Relaxed structures from a DFT study of interstitial F at the 1/2⟨110⟩ edge dislocation in Rh (Fm-3m)

They can include metastable forms and reference structures, such as a clean host or a free molecule. Learned potentials proposed many of the starting structures, and made any amorphous part.

The defect in the dipole's cell (FRh744), relaxed in PBEsol with the first 504 atoms held:
745
Lattice="41.6992 0 0 0.0692 26.1953 2.3156 0 0 9.2623" pbc="T T T"
Rh 16.78 1.034 0.742
Rh 14 1.176 0.719
Rh 38.925 1.153 0.724
Rh 0.006 1.285 0.7
Rh 11.214 1.309 0.691
Rh 2.791 1.379 0.671
Rh 5.601 1.407 0.656
Rh 8.422 1.389 0.664
Rh 22.491 7.32 0.716
Rh 25.157 7.276 0.715
Rh 27.825 7.275 0.715
Rh 30.493 7.317 0.715
Rh 19.832 7.403 0.717
Rh 33.156 7.396 0.716
Rh 17.188 7.516 0.725
Rh 35.806 7.503 0.72
Rh 38.43 7.634 0.739
Rh 22.314 0.795 0.788
Rh 19.55 0.901 0.766
Rh 14.578 7.658 0.751
Rh 12.017 7.824 0.811
Rh 41.007 7.792 0.788
Rh 1.848 7.905 0.868
Rh 4.384 7.889 0.949
Rh 9.481 7.899 0.9
Rh 6.939 7.875 0.963
Rh 7.033 3.547 1.344
Rh 12.718 3.399 1.441
Rh 1.308 3.503 1.411
Rh 9.903 3.521 1.391
Rh 4.162 3.551 1.354
Rh 23.738 2.932 1.529
Rh 20.998 3.008 1.517
Rh 18.252 3.119 1.499
Rh 37.447 3.234 1.481
Rh 15.493 3.253 1.474
Rh 40.213 3.371 1.452
Rh 21.224 9.548 1.485
Rh 23.859 9.484 1.477
Rh 26.498 9.463 1.474
Rh 29.138 9.481 1.477
Rh 31.776 9.541 1.483
Rh 18.597 9.649 1.496
Rh 34.407 9.638 1.492
Rh 15.987 9.783 1.515
Rh 37.022 9.764 1.509
Rh 13.395 9.936 1.548
Rh 39.62 9.91 1.537
Rh 18.775 16.253 1.508
Rh 16.181 16.405 1.539
Rh 0.509 10.043 1.577
Rh 3.093 10.103 1.615
Rh 5.663 10.103 1.632
Rh 8.229 10.099 1.623
Rh 10.809 10.058 1.59
Rh 13.569 16.535 1.557
Rh 0.388 16.619 1.567
Rh 10.941 16.633 1.568
Rh 3.026 16.684 1.574
Rh 5.665 16.708 1.577
Rh 8.304 16.691 1.575
Rh 5.607 5.671 1.94
Rh 2.731 5.662 2.002
Rh 8.459 5.662 1.965
Rh 11.401 5.601 2.108
Rh 16.992 5.339 2.244
Rh 35.967 5.327 2.25
Rh 14.24 5.472 2.208
Rh 38.702 5.452 2.223
Rh 41.498 5.583 2.156
Rh 22.575 11.704 2.241
Rh 20.159 18.365 2.249
Rh 7.062 25.436 2.25
Rh 22.426 5.138 2.272
Rh 25.132 5.09 2.277
Rh 27.836 5.09 2.277
Rh 30.541 5.136 2.273
Rh 19.714 5.225 2.262
Rh 33.25 5.219 2.264
Rh 19.958 11.789 2.258
Rh 17.351 11.916 2.278
Rh 38.263 12.043 2.299
Rh 14.754 12.065 2.305
Rh 12.157 12.201 2.336
Rh 40.862 12.181 2.328
Rh 17.592 18.531 2.305
Rh 14.976 18.669 2.328
Rh 1.667 18.846 2.336
Rh 12.33 18.779 2.334
Rh 4.334 18.893 2.336
Rh 7.002 18.897 2.336
Rh 9.669 18.858 2.336
Rh 18.145 25.012 2.33
Rh 15.367 25.154 2.306
Rh 12.598 25.284 2.283
Rh 40.458 25.262 2.287
Rh 1.52 25.368 2.266
Rh 4.286 25.429 2.251
Rh 9.834 25.385 2.261
Rh 1.765 12.274 2.36
Rh 4.365 12.309 2.383
Rh 6.959 12.308 2.386
Rh 9.555 12.281 2.368
Rh 20.931 24.876 2.357
Rh 15.391 1.105 3.046
Rh 12.607 1.247 3.021
Rh 40.314 1.221 3.028
Rh 1.398 1.339 3
Rh 4.191 1.401 2.976
Rh 7.014 1.404 2.972
Rh 9.82 1.358 2.991
Rh 23.824 7.293 3.031
Rh 26.491 7.27 3.03
Rh 29.16 7.291 3.031
Rh 21.16 7.357 3.032
Rh 31.826 7.352 3.031
Rh 34.484 7.447 3.033
Rh 18.507 7.456 3.035
Rh 15.878 7.583 3.05
Rh 37.122 7.566 3.042
Rh 21.312 13.932 3.018
Rh 20.932 0.843 3.093
Rh 18.166 0.966 3.069
Rh 13.291 7.742 3.093
Rh 39.725 7.71 3.074
Rh 0.58 7.864 3.14
Rh 18.713 14.05 3.051
Rh 16.117 14.2 3.079
Rh 13.514 14.338 3.102
Rh 0.423 14.427 3.116
Rh 10.9 14.44 3.12
Rh 3.044 14.491 3.131
Rh 5.663 14.512 3.139
Rh 8.281 14.496 3.134
Rh 16.527 20.783 3.133
Rh 13.798 20.905 3.111
Rh 0.26 20.987 3.099
Rh 11.084 21.003 3.098
Rh 2.967 21.057 3.092
Rh 5.671 21.086 3.089
Rh 8.376 21.067 3.091
Rh 3.115 7.908 3.229
Rh 10.748 7.88 3.169
Rh 19.302 20.645 3.183
Rh 5.66 7.875 3.282
Rh 8.213 7.888 3.255
Rh 2.727 3.541 3.696
Rh 5.598 3.55 3.658
Rh 8.47 3.543 3.677
Rh 11.318 3.47 3.736
Rh 22.369 2.965 3.84
Rh 19.627 3.06 3.824
Rh 16.875 3.184 3.803
Rh 14.108 3.325 3.774
Rh 38.828 3.302 3.783
Rh 41.604 3.441 3.75
Rh 22.541 9.511 3.796
Rh 25.179 9.468 3.791
Rh 27.818 9.467 3.79
Rh 19.909 9.594 3.805
Rh 33.093 9.586 3.803
Rh 17.29 9.713 3.82
Rh 35.717 9.698 3.815
Rh 38.323 9.835 3.837
Rh 14.689 9.859 3.846
Rh 20.069 16.18 3.804
Rh 17.48 16.331 3.841
Rh 1.567 23.199 3.843
Rh 9.782 23.215 3.841
Rh 4.304 23.256 3.836
Rh 7.043 23.263 3.835
Rh 12.102 10.006 3.884
Rh 40.914 9.983 3.872
Rh 1.802 10.084 3.913
Rh 4.38 10.106 3.942
Rh 6.945 10.101 3.946
Rh 9.517 10.087 3.924
Rh 14.877 16.474 3.865
Rh 12.256 16.589 3.879
Rh 1.706 16.656 3.886
Rh 4.346 16.701 3.892
Rh 6.985 16.704 3.892
Rh 9.623 16.667 3.887
Rh 18.038 22.864 3.904
Rh 15.274 23.003 3.876
Rh 12.524 23.124 3.856
Rh 9.921 5.642 4.338
Rh 4.181 5.672 4.271
Rh 7.027 5.668 4.258
Rh 1.252 5.631 4.398
Rh 15.623 5.404 4.545
Rh 12.839 5.542 4.488
Rh 40.089 5.519 4.515
Rh 23.779 5.109 4.591
Rh 26.484 5.084 4.593
Rh 29.188 5.107 4.591
Rh 21.071 5.178 4.583
Rh 31.895 5.173 4.585
Rh 18.355 5.279 4.57
Rh 34.607 5.27 4.573
Rh 37.33 5.388 4.554
Rh 21.266 11.741 4.565
Rh 23.885 11.679 4.55
Rh 18.653 11.848 4.583
Rh 16.052 11.989 4.606
Rh 13.456 12.138 4.636
Rh 39.562 12.115 4.629
Rh 18.882 18.449 4.597
Rh 16.289 18.604 4.635
Rh 13.655 18.728 4.648
Rh 16.755 25.083 4.633
Rh 13.981 25.221 4.61
Rh 0.14 25.319 4.592
Rh 11.216 25.34 4.587
Rh 2.901 25.405 4.573
Rh 5.673 25.44 4.565
Rh 8.449 25.417 4.569
Rh 0.464 12.235 4.659
Rh 10.856 12.248 4.668
Rh 3.066 12.298 4.689
Rh 5.662 12.311 4.703
Rh 8.256 12.3 4.695
Rh 0.334 18.808 4.651
Rh 11.001 18.823 4.651
Rh 3 18.874 4.652
Rh 5.669 18.9 4.652
Rh 8.336 18.883 4.652
Rh 19.538 24.941 4.658
Rh 0.006 1.285 5.331
Rh 11.214 1.309 5.322
Rh 2.791 1.379 5.302
Rh 5.601 1.407 5.287
Rh 8.422 1.389 5.295
Rh 22.491 7.32 5.347
Rh 25.157 7.276 5.346
Rh 27.825 7.275 5.346
Rh 30.493 7.317 5.347
Rh 19.832 7.403 5.348
Rh 33.156 7.396 5.347
Rh 20.012 13.984 5.35
Rh 22.314 0.795 5.419
Rh 19.55 0.901 5.397
Rh 16.78 1.034 5.373
Rh 14 1.176 5.35
Rh 38.925 1.153 5.355
Rh 17.188 7.516 5.356
Rh 35.806 7.503 5.351
Rh 38.43 7.634 5.37
Rh 14.578 7.658 5.382
Rh 12.017 7.824 5.443
Rh 41.007 7.792 5.419
Rh 17.415 14.124 5.381
Rh 14.817 14.272 5.407
Rh 12.208 14.394 5.427
Rh 40.813 14.378 5.423
Rh 1.733 14.465 5.44
Rh 9.59 14.474 5.443
Rh 15.16 20.847 5.436
Rh 1.614 21.026 5.41
Rh 9.729 21.04 5.409
Rh 12.44 20.958 5.419
Rh 4.32 21.077 5.406
Rh 7.023 21.083 5.405
Rh 1.848 7.905 5.5
Rh 9.481 7.899 5.531
Rh 4.354 14.506 5.452
Rh 6.972 14.509 5.454
Rh 17.906 20.715 5.468
Rh 4.384 7.889 5.58
Rh 6.939 7.875 5.594
Rh 1.308 3.503 6.042
Rh 7.033 3.547 5.975
Rh 9.903 3.521 6.022
Rh 4.162 3.551 5.985
Rh 20.998 3.008 6.148
Rh 18.252 3.119 6.13
Rh 37.447 3.234 6.112
Rh 15.493 3.252 6.105
Rh 12.718 3.399 6.072
Rh 40.213 3.371 6.083
Rh 21.224 9.548 6.116
Rh 23.859 9.484 6.108
Rh 26.498 9.463 6.105
Rh 29.138 9.481 6.108
Rh 31.776 9.541 6.114
Rh 18.597 9.649 6.127
Rh 34.407 9.638 6.123
Rh 15.987 9.783 6.147
Rh 37.022 9.764 6.14
Rh 18.775 16.253 6.139
Rh 5.673 23.266 6.15
Rh 23.738 2.932 6.16
Rh 13.395 9.936 6.179
Rh 39.62 9.91 6.169
Rh 0.509 10.043 6.208
Rh 3.093 10.103 6.246
Rh 10.809 10.058 6.221
Rh 16.181 16.405 6.17
Rh 13.569 16.535 6.188
Rh 0.388 16.619 6.198
Rh 10.941 16.633 6.199
Rh 3.026 16.684 6.205
Rh 5.665 16.708 6.208
Rh 8.304 16.691 6.206
Rh 19.427 22.79 6.237
Rh 16.654 22.935 6.205
Rh 13.897 23.066 6.181
Rh 0.198 23.155 6.166
Rh 2.935 23.233 6.154
Rh 8.413 23.245 6.153
Rh 11.152 23.174 6.163
Rh 5.663 10.103 6.263
Rh 8.229 10.099 6.254
Rh 2.731 5.662 6.633
Rh 5.607 5.671 6.571
Rh 8.459 5.662 6.597
Rh 11.401 5.601 6.739
Rh 14.24 5.472 6.839
Rh 41.498 5.583 6.787
Rh 22.426 5.138 6.903
Rh 25.132 5.09 6.908
Rh 27.836 5.09 6.908
Rh 30.541 5.136 6.904
Rh 19.714 5.225 6.893
Rh 33.25 5.219 6.895
Rh 16.992 5.339 6.875
Rh 35.967 5.327 6.881
Rh 38.702 5.452 6.854
Rh 22.575 11.704 6.872
Rh 19.958 11.789 6.889
Rh 17.351 11.916 6.909
Rh 38.263 12.043 6.93
Rh 14.754 12.065 6.936
Rh 20.159 18.365 6.88
Rh 17.592 18.531 6.936
Rh 15.367 25.154 6.937
Rh 12.598 25.284 6.914
Rh 40.458 25.262 6.919
Rh 1.52 25.368 6.897
Rh 4.286 25.429 6.883
Rh 7.062 25.436 6.881
Rh 9.834 25.385 6.892
Rh 12.157 12.201 6.967
Rh 40.862 12.181 6.959
Rh 1.765 12.274 6.991
Rh 4.365 12.309 7.014
Rh 6.959 12.308 7.017
Rh 9.555 12.281 6.999
Rh 14.976 18.669 6.959
Rh 1.667 18.846 6.967
Rh 12.33 18.779 6.965
Rh 4.334 18.893 6.967
Rh 7.002 18.897 6.967
Rh 9.669 18.858 6.967
Rh 20.931 24.876 6.988
Rh 18.145 25.012 6.961
Rh 1.398 1.339 7.631
Rh 4.191 1.401 7.607
Rh 7.014 1.404 7.603
Rh 9.82 1.358 7.622
Rh 21.312 13.932 7.649
Rh 20.932 0.843 7.724
Rh 18.166 0.966 7.7
Rh 15.391 1.105 7.677
Rh 12.607 1.247 7.652
Rh 40.314 1.221 7.659
Rh 23.824 7.293 7.662
Rh 26.491 7.27 7.661
Rh 29.16 7.291 7.662
Rh 21.16 7.357 7.663
Rh 31.826 7.352 7.662
Rh 34.484 7.447 7.663
Rh 18.507 7.456 7.666
Rh 15.878 7.583 7.681
Rh 37.122 7.566 7.673
Rh 13.291 7.742 7.723
Rh 39.725 7.71 7.705
Rh 18.713 14.05 7.682
Rh 16.117 14.2 7.711
Rh 13.514 14.338 7.733
Rh 0.423 14.427 7.747
Rh 13.798 20.905 7.742
Rh 0.26 20.987 7.73
Rh 11.084 21.003 7.729
Rh 2.967 21.057 7.723
Rh 5.671 21.086 7.721
Rh 8.376 21.067 7.722
Rh 0.58 7.864 7.771
Rh 10.748 7.88 7.8
Rh 10.9 14.44 7.751
Rh 3.044 14.491 7.762
Rh 5.663 14.512 7.77
Rh 8.281 14.496 7.765
Rh 19.302 20.645 7.814
Rh 16.527 20.783 7.764
Rh 3.115 7.909 7.86
Rh 5.66 7.875 7.913
Rh 8.213 7.888 7.885
Rh 2.727 3.541 8.327
Rh 5.598 3.55 8.288
Rh 8.47 3.543 8.308
Rh 16.874 3.183 8.434
Rh 14.108 3.325 8.405
Rh 38.828 3.302 8.414
Rh 41.604 3.441 8.381
Rh 11.318 3.469 8.366
Rh 22.541 9.511 8.427
Rh 25.179 9.468 8.421
Rh 27.818 9.467 8.421
Rh 19.909 9.594 8.436
Rh 33.093 9.586 8.434
Rh 35.717 9.698 8.446
Rh 20.069 16.18 8.434
Rh 22.369 2.965 8.471
Rh 19.627 3.06 8.455
Rh 17.29 9.713 8.451
Rh 38.323 9.835 8.468
Rh 14.689 9.859 8.477
Rh 12.102 10.006 8.515
Rh 40.914 9.983 8.503
Rh 1.802 10.084 8.544
Rh 17.48 16.331 8.471
Rh 14.877 16.474 8.496
Rh 12.256 16.589 8.51
Rh 1.706 16.656 8.517
Rh 4.346 16.701 8.523
Rh 6.985 16.704 8.523
Rh 9.623 16.667 8.518
Rh 18.038 22.864 8.535
Rh 15.274 23.003 8.507
Rh 12.524 23.124 8.487
Rh 1.567 23.199 8.474
Rh 9.782 23.215 8.472
Rh 4.304 23.256 8.467
Rh 7.043 23.263 8.466
Rh 4.38 10.106 8.573
Rh 6.945 10.101 8.577
Rh 9.517 10.087 8.555
Rh 4.181 5.672 8.902
Rh 7.027 5.668 8.889
Rh 1.251 5.631 9.029
Rh 9.921 5.642 8.969
Rh 12.839 5.542 9.119
Rh 40.089 5.519 9.145
Rh 23.779 5.109 9.221
Rh 26.484 5.084 9.224
Rh 29.188 5.107 9.222
Rh 21.071 5.178 9.214
Rh 31.895 5.173 9.216
Rh 18.355 5.279 9.201
Rh 34.607 5.27 9.204
Rh 15.623 5.404 9.176
Rh 37.33 5.388 9.185
Rh 21.266 11.741 9.196
Rh 23.885 11.679 9.181
Rh 18.653 11.848 9.214
Rh 16.052 11.989 9.237
Rh 18.882 18.449 9.228
Rh 13.981 25.221 9.241
Rh 0.14 25.319 9.223
Rh 11.216 25.34 9.218
Rh 2.901 25.405 9.204
Rh 5.673 25.44 9.196
Rh 8.449 25.417 9.2
Rh 13.456 12.138 9.266
Rh 39.562 12.115 9.259
Rh 0.464 12.235 9.29
Rh 10.856 12.248 9.299
Rh 3.066 12.298 9.32
Rh 5.662 12.311 9.334
Rh 8.256 12.3 9.326
Rh 16.289 18.604 9.266
Rh 13.655 18.728 9.279
Rh 0.334 18.808 9.282
Rh 11.001 18.823 9.282
Rh 3 18.874 9.282
Rh 5.669 18.9 9.283
Rh 8.336 18.883 9.282
Rh 19.538 24.941 9.289
Rh 16.755 25.083 9.264
Rh 20.012 13.984 9.981
Rh 17.415 14.124 10.012
Rh 14.817 14.272 10.038
Rh 1.614 21.026 10.041
Rh 9.729 21.04 10.04
Rh 12.44 20.958 10.05
Rh 4.32 21.078 10.036
Rh 7.023 21.083 10.036
Rh 12.208 14.394 10.057
Rh 40.813 14.378 10.054
Rh 1.733 14.465 10.071
Rh 4.354 14.506 10.083
Rh 6.972 14.509 10.085
Rh 9.59 14.474 10.074
Rh 17.906 20.715 10.099
Rh 15.16 20.847 10.066
Rh 16.654 22.935 10.836
Rh 13.897 23.066 10.812
Rh 0.198 23.155 10.796
Rh 2.935 23.233 10.785
Rh 8.413 23.245 10.784
Rh 11.152 23.174 10.794
Rh 5.673 23.266 10.781
Rh 19.427 22.79 10.867
Rh 36.157 1.027 0.738
Rh 27.862 0.726 0.793
Rh 25.075 0.75 0.801
Rh 30.625 0.783 0.769
Rh 33.383 0.888 0.75
Rh 26.504 16.05 1.432
Rh 23.937 16.061 1.442
Rh 26.479 2.903 1.529
Rh 29.215 2.925 1.524
Rh 31.95 3 1.511
Rh 34.692 3.11 1.496
Rh 29.074 16.042 1.452
Rh 21.359 16.12 1.471
Rh 31.662 16.104 1.486
Rh 34.25 16.249 1.514
Rh 36.847 16.389 1.539
Rh 39.46 16.516 1.555
Rh 25.218 18.269 2.126
Rh 25.194 11.66 2.232
Rh 27.813 11.657 2.234
Rh 30.434 11.694 2.246
Rh 30.311 18.236 2.201
Rh 22.689 18.263 2.183
Rh 27.76 18.25 2.15
Rh 33.053 11.781 2.26
Rh 35.662 11.903 2.276
Rh 32.85 18.376 2.264
Rh 35.446 18.521 2.303
Rh 38.07 18.649 2.32
Rh 40.71 18.761 2.331
Rh 32.136 24.855 2.325
Rh 34.937 25.013 2.314
Rh 37.7 25.144 2.3
Rh 23.701 24.801 2.389
Rh 26.492 24.782 2.405
Rh 29.333 24.762 2.371
Rh 37.541 1.091 3.046
Rh 23.911 13.867 2.996
Rh 26.506 13.851 2.989
Rh 29.102 13.858 3.002
Rh 31.706 13.924 3.025
Rh 26.469 0.73 3.114
Rh 29.244 0.74 3.101
Rh 23.69 0.77 3.114
Rh 32.004 0.829 3.076
Rh 34.77 0.958 3.058
Rh 34.307 14.045 3.053
Rh 36.906 14.181 3.075
Rh 39.509 14.317 3.096
Rh 33.892 20.641 3.087
Rh 36.583 20.771 3.091
Rh 39.268 20.887 3.098
Rh 22.171 20.537 3.318
Rh 30.873 20.517 3.336
Rh 25.028 20.496 3.438
Rh 27.774 20.483 3.495
Rh 25.11 2.912 3.845
Rh 27.849 2.905 3.842
Rh 30.582 2.955 3.834
Rh 33.319 3.051 3.819
Rh 36.068 3.171 3.804
Rh 30.458 9.504 3.796
Rh 22.65 16.081 3.771
Rh 25.224 16.056 3.75
Rh 27.791 16.051 3.757
Rh 30.366 16.069 3.783
Rh 32.954 16.175 3.812
Rh 35.547 16.32 3.842
Rh 38.151 16.454 3.862
Rh 40.772 16.571 3.877
Rh 20.813 22.722 3.943
Rh 32.265 22.7 3.88
Rh 35.051 22.869 3.88
Rh 37.8 22.994 3.864
Rh 40.535 23.106 3.854
Rh 23.625 22.643 4.003
Rh 26.447 22.641 4.043
Rh 29.358 22.585 3.982
Rh 26.496 18.271 4.444
Rh 26.503 11.654 4.547
Rh 21.427 18.299 4.534
Rh 23.954 18.258 4.466
Rh 29.053 18.277 4.465
Rh 31.583 18.291 4.55
Rh 29.124 11.67 4.555
Rh 31.744 11.732 4.569
Rh 34.359 11.838 4.582
Rh 36.964 11.971 4.602
Rh 34.151 18.451 4.593
Rh 36.757 18.587 4.625
Rh 39.386 18.709 4.643
Rh 33.535 24.934 4.634
Rh 36.32 25.079 4.622
Rh 39.083 25.205 4.609
Rh 22.31 24.832 4.691
Rh 25.093 24.786 4.716
Rh 27.928 24.755 4.703
Rh 30.743 24.804 4.652
Rh 27.801 13.847 5.308
Rh 22.612 13.892 5.321
Rh 25.209 13.855 5.305
Rh 30.403 13.889 5.327
Rh 25.079 0.744 5.431
Rh 27.864 0.724 5.423
Rh 30.627 0.779 5.405
Rh 33.387 0.893 5.382
Rh 36.156 1.025 5.367
Rh 33.007 13.979 5.356
Rh 35.607 14.109 5.379
Rh 38.207 14.251 5.401
Rh 32.592 20.549 5.353
Rh 35.246 20.709 5.404
Rh 37.922 20.831 5.415
Rh 40.621 20.94 5.412
Rh 20.715 20.582 5.552
Rh 23.621 20.507 5.704
Rh 26.446 20.488 5.785
Rh 29.281 20.501 5.762
Rh 31.95 2.999 6.142
Rh 34.694 3.11 6.127
Rh 21.359 16.121 6.102
Rh 23.939 16.063 6.073
Rh 26.506 16.056 6.064
Rh 29.071 16.055 6.074
Rh 31.659 16.116 6.11
Rh 34.252 16.246 6.14
Rh 26.479 2.901 6.161
Rh 29.215 2.923 6.155
Rh 36.848 16.389 6.168
Rh 39.46 16.515 6.186
Rh 30.814 22.663 6.215
Rh 33.661 22.801 6.201
Rh 36.43 22.933 6.184
Rh 39.168 23.051 6.173
Rh 25.046 22.63 6.342
Rh 27.896 22.613 6.346
Rh 22.216 22.666 6.286
Rh 30.303 18.243 6.841
Rh 22.691 18.264 6.814
Rh 25.225 18.273 6.757
Rh 27.779 18.283 6.76
Rh 25.193 11.659 6.863
Rh 27.812 11.655 6.865
Rh 30.434 11.695 6.876
Rh 33.054 11.781 6.89
Rh 35.664 11.897 6.906
Rh 32.863 18.383 6.883
Rh 35.454 18.521 6.927
Rh 34.934 25.011 6.942
Rh 37.702 25.143 6.931
Rh 38.071 18.649 6.95
Rh 40.712 18.759 6.961
Rh 23.704 24.798 7.019
Rh 26.51 24.768 7.026
Rh 29.349 24.756 6.995
Rh 32.144 24.863 6.957
Rh 31.309 20.503 7.458
Rh 23.912 13.868 7.626
Rh 26.506 13.851 7.619
Rh 29.102 13.861 7.63
Rh 26.476 0.724 7.74
Rh 29.248 0.742 7.73
Rh 23.692 0.769 7.743
Rh 32.005 0.831 7.707
Rh 34.772 0.959 7.691
Rh 37.542 1.092 7.678
Rh 31.707 13.919 7.656
Rh 34.308 14.043 7.682
Rh 36.906 14.18 7.706
Rh 39.51 14.317 7.728
Rh 33.931 20.639 7.716
Rh 36.603 20.771 7.729
Rh 39.281 20.887 7.728
Rh 22.173 20.537 7.951
Rh 25.019 20.498 8.07
Rh 27.835 20.49 8.089
Rh 36.069 3.172 8.435
Rh 30.458 9.504 8.427
Rh 27.785 16.042 8.382
Rh 22.65 16.082 8.401
Rh 25.223 16.057 8.381
Rh 30.361 16.059 8.406
Rh 32.959 16.17 8.439
Rh 25.11 2.912 8.476
Rh 27.847 2.905 8.475
Rh 30.582 2.957 8.464
Rh 33.32 3.051 8.45
Rh 35.549 16.317 8.472
Rh 38.151 16.454 8.493
Rh 40.773 16.57 8.508
Rh 32.256 22.721 8.538
Rh 35.057 22.871 8.504
Rh 37.803 22.995 8.494
Rh 40.536 23.107 8.485
Rh 23.625 22.645 8.635
Rh 29.355 22.61 8.597
Rh 20.814 22.722 8.574
Rh 26.464 22.626 8.659
Rh 29.023 18.217 9.12
Rh 23.956 18.257 9.097
Rh 26.495 18.289 9.062
Rh 26.503 11.652 9.178
Rh 29.123 11.67 9.185
Rh 31.744 11.73 9.199
Rh 34.36 11.837 9.213
Rh 36.963 11.971 9.233
Rh 31.603 18.219 9.172
Rh 21.426 18.3 9.166
Rh 34.161 18.449 9.226
Rh 39.083 25.206 9.241
Rh 36.761 18.586 9.26
Rh 39.389 18.708 9.273
Rh 22.31 24.833 9.322
Rh 25.099 24.782 9.342
Rh 27.93 24.753 9.333
Rh 30.746 24.783 9.294
Rh 33.545 24.94 9.266
Rh 36.321 25.08 9.252
F 30.678 20.299 9.445
Rh 27.801 13.848 9.939
Rh 25.208 13.853 9.936
Rh 22.611 13.892 9.952
Rh 30.404 13.88 9.959
Rh 33.008 13.974 9.984
Rh 35.606 14.115 10.011
Rh 38.206 14.251 10.032
Rh 35.262 20.705 10.031
Rh 37.941 20.83 10.043
Rh 40.63 20.941 10.045
Rh 32.696 20.57 10.073
Rh 20.705 20.582 10.181
Rh 23.604 20.507 10.336
Rh 26.403 20.499 10.407
Rh 29.014 20.438 10.558
Rh 33.679 22.81 10.84
Rh 36.436 22.933 10.815
Rh 39.169 23.051 10.805
Rh 30.792 22.634 10.912
Rh 22.21 22.668 10.918
Rh 25.033 22.64 10.969
Rh 27.852 22.658 10.979
